Relaxed surfaces of Hf3NiSi3 (C2/m)

Miller indices refer to the conventional cell with roughly a = 9.8 Å, b = 3.8 Å, c = 12.8 Å, beta = 110.0°. A slab's termination, or an adsorbate's site, needn't be the most stable one. Unless it was free, the lattice is the bulk crystal's, which may come from another functional.

A (20-1) slab (12 Hf, 4 Ni and 12 Si atoms), relaxed in RPBE:
28
Lattice="3.8577 0 0 1.9289 12.1565 0 0 0 23.2269" pbc="T T F"
Hf 1.929 7.493 7.712
Si 3.858 5.604 7.78
Hf 1.929 11.255 7.922
Hf 3.858 2.83 8.04
Si 1.929 0.968 8.077
Si 3.858 9.355 8.191
Ni 1.929 4.796 8.703
Ni 3.858 7.364 9.591
Si 3.858 11.203 9.943
Si 1.929 2.771 10
Si 1.929 6.554 10.505
Hf 1.929 9.344 10.458
Hf 3.858 0.894 10.553
Hf 3.858 4.535 10.757
Hf 3.858 7.419 12.47
Si 1.929 5.4 12.722
Hf 3.858 11.06 12.674
Hf 1.929 2.61 12.769
Si 1.929 9.183 13.227
Si 3.858 0.751 13.284
Ni 3.858 4.589 13.636
Ni 1.929 7.157 14.524
Si 3.858 2.599 15.036
Hf 3.857 9.124 15.187
Si 1.929 10.986 15.15
Hf 1.929 0.699 15.305
Si 3.858 6.35 15.447
Hf 1.929 4.461 15.515

A (20-1) slab with H added as an adsorbate (1 H, 24 Hf, 8 Ni and 24 Si atoms), relaxed in RPBE with the first 28 atoms held:
57
Lattice="7.7155 0 0 1.9289 12.1565 0 0 0 23.2269" pbc="T T F"
Si 3.858 5.604 6.53
Si 7.716 5.604 6.53
Hf 1.929 7.493 6.462
Hf 5.786 7.493 6.462
Hf 1.929 11.255 6.672
Hf 5.787 11.255 6.672
Si 1.929 0.968 6.827
Si 5.787 0.968 6.827
Hf 3.858 2.83 6.79
Hf 7.716 2.83 6.79
Si 3.858 9.355 6.941
Si 7.716 9.355 6.941
Ni 1.929 4.796 7.453
Ni 5.787 4.796 7.453
Ni 3.858 7.364 8.341
Ni 7.716 7.364 8.341
Si 1.929 2.771 8.75
Si 5.787 2.771 8.75
Si 3.858 11.203 8.693
Si 7.716 11.203 8.693
Hf 1.929 9.344 9.208
Hf 5.787 9.344 9.208
Hf 3.858 0.894 9.303
Hf 7.716 0.894 9.303
Si 1.929 6.554 9.255
Si 5.787 6.554 9.255
Hf 3.858 4.535 9.507
Hf 7.716 4.535 9.507
Hf 3.856 7.407 11.226
Hf 7.717 7.408 11.225
Hf 1.93 2.588 11.449
Hf 7.716 11.034 11.442
Hf 5.786 2.607 11.51
Si 1.929 5.385 11.461
Si 5.786 5.396 11.492
Hf 3.856 11.048 11.461
Si 3.866 0.732 12.038
Si 7.707 0.733 12.038
Si 1.926 9.158 11.994
Si 5.789 9.163 11.986
Ni 3.858 4.619 12.383
Ni 7.714 4.618 12.382
Ni 1.93 7.105 13.298
Ni 5.784 7.128 13.283
Si 3.775 2.609 13.572
Si 7.798 2.609 13.569
Hf 3.859 9.096 13.949
Si 1.904 10.994 13.913
Si 5.81 10.996 13.904
Hf 7.713 9.084 13.952
Hf 1.927 0.706 14.072
Hf 5.788 0.859 14.189
Si 3.891 6.293 14.24
Si 7.682 6.292 14.24
Hf 1.929 4.447 14.282
Hf 5.787 4.252 14.362
H 5.799 2.487 15.491

A (20-1) slab with H added as an adsorbate (1 H, 24 Hf, 8 Ni and 24 Si atoms), relaxed in RPBE with the first 28 atoms held:
57
Lattice="7.7155 0 0 1.9289 12.1565 0 0 0 23.2269" pbc="T T F"
Si 3.858 5.604 6.53
Si 7.716 5.604 6.53
Hf 1.929 7.493 6.462
Hf 5.786 7.493 6.462
Hf 1.929 11.255 6.672
Hf 5.787 11.255 6.672
Si 1.929 0.968 6.827
Si 5.787 0.968 6.827
Hf 3.858 2.83 6.79
Hf 7.716 2.83 6.79
Si 3.858 9.355 6.941
Si 7.716 9.355 6.941
Ni 1.929 4.796 7.453
Ni 5.787 4.796 7.453
Ni 3.858 7.364 8.341
Ni 7.716 7.364 8.341
Si 1.929 2.771 8.75
Si 5.787 2.771 8.75
Si 3.858 11.203 8.693
Si 7.716 11.203 8.693
Hf 1.929 9.344 9.208
Hf 5.787 9.344 9.208
Hf 3.858 0.894 9.303
Hf 7.716 0.894 9.303
Si 1.929 6.554 9.255
Si 5.787 6.554 9.255
Hf 3.858 4.535 9.507
Hf 7.716 4.535 9.507
Hf 3.857 7.413 11.22
Hf 7.716 7.413 11.218
Hf 3.857 11.049 11.435
Hf 7.716 11.061 11.441
Hf 1.93 2.612 11.5
Hf 5.786 2.6 11.494
Si 1.929 5.393 11.494
Si 5.786 5.389 11.477
Si 3.853 0.742 12.034
Si 7.72 0.742 12.036
Si 1.928 9.175 11.982
Si 5.788 9.176 11.981
Ni 3.859 4.584 12.377
Ni 7.714 4.586 12.377
Ni 1.927 7.142 13.276
Ni 5.788 7.147 13.274
Si 3.855 2.607 13.678
Si 7.719 2.609 13.678
Hf 3.855 9.113 13.942
Hf 7.718 9.111 13.944
Si 1.929 10.979 13.931
Si 5.787 10.977 13.911
Hf 1.928 0.697 14.071
Hf 5.788 0.705 14.06
Si 3.854 6.327 14.163
Si 7.72 6.327 14.166
Hf 5.787 4.446 14.262
Hf 1.93 4.42 14.5
H 1.93 3.886 16.309
